Relaxed structures: I41/amd Sn(110) on Fm-3m ThSe(100)

12 cells of Sn(110) on 9 of ThSe(100), with [1-1-3] along [011]; the film is strained by +1.3% and −1.1% in the plane and +0.2% along its normal. The learned potential PET-MAD placed the film on the substrate, for up to three pairs of terminations. DFT then relaxed up to 6 Å on each side of the interface, with the rest of the substrate held and the rest of the film rigid, and the same atoms of each slab alone.

The interface (Se36Sn72Th36), relaxed in r2SCAN+rVV10:
144
Lattice="-12.5716 0 0 -4.1905 -12.5716 0 0 0 35.84" pbc="T T F"
Se -12.552 -8.452 6.641
Se -8.361 -8.452 6.641
Se -4.171 -8.452 6.641
Se -12.552 -4.261 6.641
Se -8.361 -4.261 6.641
Se -4.171 -4.261 6.641
Se -12.552 -0.071 6.641
Se -8.361 -0.071 6.641
Se -4.171 -0.071 6.641
Th -14.647 -10.549 7.247
Th -10.457 -10.549 7.247
Th -6.266 -10.549 7.247
Th -14.647 -6.359 7.247
Th -10.457 -6.359 7.247
Th -6.266 -6.359 7.247
Th -10.457 -2.168 7.247
Th -6.266 -2.168 7.247
Th -2.075 -2.168 7.247
Th -12.561 -8.414 9.736
Th -8.37 -8.414 9.736
Th -4.18 -8.414 9.736
Th -12.561 -4.223 9.736
Th -8.37 -4.223 9.736
Th -4.18 -4.223 9.736
Th -12.561 -0.033 9.736
Th -8.37 -0.033 9.736
Th -4.18 -0.033 9.736
Se -14.655 -10.509 10.101
Se -10.464 -10.509 10.101
Se -6.274 -10.509 10.101
Se -14.655 -6.319 10.101
Se -10.464 -6.319 10.101
Se -6.274 -6.319 10.101
Se -10.464 -2.128 10.101
Se -6.274 -2.128 10.101
Se -2.083 -2.128 10.101
Se -12.631 -4.196 12.732
Se -12.555 -8.385 12.773
Se -4.121 -4.178 12.819
Se -8.375 -0.086 12.84
Se -4.248 -0.033 12.777
Se -4.199 -8.463 12.932
Se -8.368 -8.394 12.864
Se -8.366 -4.256 12.919
Se -12.498 -0.013 12.861
Th -6.304 -10.593 13.027
Th -14.586 -10.498 12.976
Th -10.521 -10.515 13.018
Th -14.672 -6.332 13.003
Th -10.527 -6.275 13.01
Th -6.27 -2.16 13.009
Th -6.204 -6.264 13.054
Th -10.478 -2.176 13.068
Th -2.087 -2.05 13.063
Th -12.443 -4.265 15.742
Se -14.73 -10.503 15.84
Th -12.565 -8.481 15.811
Th -4.027 -0.034 15.828
Se -6.443 -10.26 15.913
Se -10.358 -6.452 15.919
Se -6.58 -6.472 15.948
Se -14.546 -6.28 15.909
Th -4.313 -4.371 15.923
Se -6.192 -2.045 15.911
Th -8.459 -0.067 15.947
Th -4.316 -12.537 16.028
Se -10.412 -10.572 15.963
Se -2.104 -2.353 16.022
Se -10.564 -2.072 16.041
Th -4.206 -8.306 16.198
Th -8.366 -4.128 16.203
Th -8.586 -8.51 17.274
Sn -14.46 -8.469 18.622
Sn -4.204 -10.484 18.704
Sn -3.517 -5.96 18.786
Sn -7.921 -1.762 18.781
Sn -1.798 -0.659 18.801
Sn -14.313 -12.183 18.921
Sn -8.427 -11.54 18.941
Sn -11.516 -4.048 18.889
Sn -5.682 -3.789 18.883
Sn -11.472 -8.776 19.004
Sn -5.995 -8.151 19.1
Sn -9.065 -5.77 19.061
Sn -8.661 -8.886 20.669
Sn -13.896 -4.629 20.715
Sn -3.569 -2.426 20.654
Sn -6.032 -0.441 20.714
Sn -12.448 -10.927 20.847
Sn -9.798 -2.646 20.835
Sn -11.401 -6.535 20.893
Sn -6.214 -10.974 20.995
Sn -12.137 -0.57 20.976
Sn -7.31 -4.736 21.126
Sn -4.809 -6.724 21.298
Sn -14.876 -8.896 21.429
Sn -9.431 -10.962 22.951
Sn -11.94 -8.838 23.036
Sn -7.996 -6.952 23.009
Sn -14.382 -6.518 23.027
Sn -12.935 -2.712 22.961
Sn -6.741 -2.462 23.007
Sn -9.113 -0.462 23.021
Sn -2.864 -0.546 23.005
Sn -15.7 -11.121 23.072
Sn -5.564 -8.913 23.135
Sn -10.484 -4.681 23.059
Sn -4.295 -4.361 23.056
Sn -11.357 -12.03 25.101
Sn -5.071 -12.03 25.101
Sn -13.802 -9.935 25.101
Sn -7.516 -9.935 25.101
Sn -9.96 -7.839 25.101
Sn -3.675 -7.839 25.101
Sn -12.405 -5.744 25.101
Sn -6.119 -5.744 25.101
Sn -8.563 -3.649 25.101
Sn -2.278 -3.649 25.101
Sn -11.008 -1.554 25.101
Sn -4.722 -1.554 25.101
Sn -14.505 -12.024 27.212
Sn -8.219 -12.024 27.212
Sn -10.664 -9.929 27.212
Sn -4.378 -9.929 27.212
Sn -13.108 -7.834 27.212
Sn -6.823 -7.834 27.212
Sn -9.267 -5.739 27.212
Sn -2.981 -5.739 27.212
Sn -11.712 -3.643 27.212
Sn -5.426 -3.643 27.212
Sn -7.87 -1.548 27.212
Sn -1.584 -1.548 27.212
Sn -12.571 -11.006 29.219
Sn -6.285 -11.006 29.219
Sn -15.016 -8.911 29.219
Sn -8.73 -8.911 29.219
Sn -11.174 -6.816 29.219
Sn -4.888 -6.816 29.219
Sn -13.619 -4.721 29.219
Sn -7.333 -4.721 29.219
Sn -9.777 -2.625 29.219
Sn -3.492 -2.625 29.219
Sn -12.222 -0.53 29.219
Sn -5.936 -0.53 29.219

The strained slab of I41/amd Sn(110) alone (Sn72), relaxed in r2SCAN+rVV10:
72
Lattice="-12.5716 0 0 -4.1905 -12.5716 0 0 0 24" pbc="T T F"
Sn -10.479 -10.632 6.843
Sn -4.196 -10.638 6.843
Sn -12.923 -8.538 6.841
Sn -6.638 -8.539 6.846
Sn -9.084 -6.446 6.845
Sn -2.796 -6.442 6.843
Sn -11.528 -4.35 6.845
Sn -5.242 -4.353 6.846
Sn -7.687 -2.258 6.846
Sn -1.4 -2.253 6.846
Sn -10.131 -0.16 6.846
Sn -3.846 -0.159 6.841
Sn -12.784 -11.071 8.786
Sn -6.502 -11.072 8.786
Sn -15.228 -8.978 8.783
Sn -8.945 -8.976 8.788
Sn -11.389 -6.883 8.787
Sn -5.1 -6.883 8.788
Sn -13.834 -4.787 8.788
Sn -7.548 -4.788 8.788
Sn -9.994 -2.691 8.788
Sn -3.707 -2.69 8.786
Sn -12.438 -0.595 8.788
Sn -6.151 -0.595 8.785
Sn -15.545 -11.323 10.941
Sn -9.26 -11.325 10.941
Sn -11.705 -9.228 10.941
Sn -5.418 -9.231 10.942
Sn -14.15 -7.135 10.941
Sn -7.862 -7.135 10.943
Sn -10.307 -5.04 10.942
Sn -4.023 -5.037 10.941
Sn -12.752 -2.944 10.942
Sn -6.468 -2.942 10.941
Sn -8.911 -0.847 10.941
Sn -2.625 -0.848 10.941
Sn -11.395 -12.013 13.013
Sn -5.109 -12.013 13.013
Sn -13.84 -9.918 13.013
Sn -7.554 -9.918 13.013
Sn -9.998 -7.823 13.013
Sn -3.713 -7.823 13.013
Sn -12.443 -5.727 13.013
Sn -6.157 -5.727 13.013
Sn -8.601 -3.632 13.013
Sn -2.316 -3.632 13.013
Sn -11.046 -1.537 13.013
Sn -4.76 -1.537 13.013
Sn -14.543 -12.008 15.123
Sn -8.258 -12.008 15.123
Sn -10.702 -9.912 15.123
Sn -4.416 -9.912 15.123
Sn -13.146 -7.817 15.123
Sn -6.861 -7.817 15.123
Sn -9.305 -5.722 15.123
Sn -3.019 -5.722 15.123
Sn -11.75 -3.627 15.123
Sn -5.464 -3.627 15.123
Sn -7.908 -1.531 15.123
Sn -1.623 -1.531 15.123
Sn -12.609 -10.99 17.131
Sn -6.323 -10.99 17.131
Sn -15.054 -8.894 17.131
Sn -8.768 -8.894 17.131
Sn -11.212 -6.799 17.131
Sn -4.926 -6.799 17.131
Sn -13.657 -4.704 17.131
Sn -7.371 -4.704 17.131
Sn -9.816 -2.608 17.131
Sn -3.53 -2.608 17.131
Sn -12.26 -0.513 17.131
Sn -5.974 -0.513 17.131
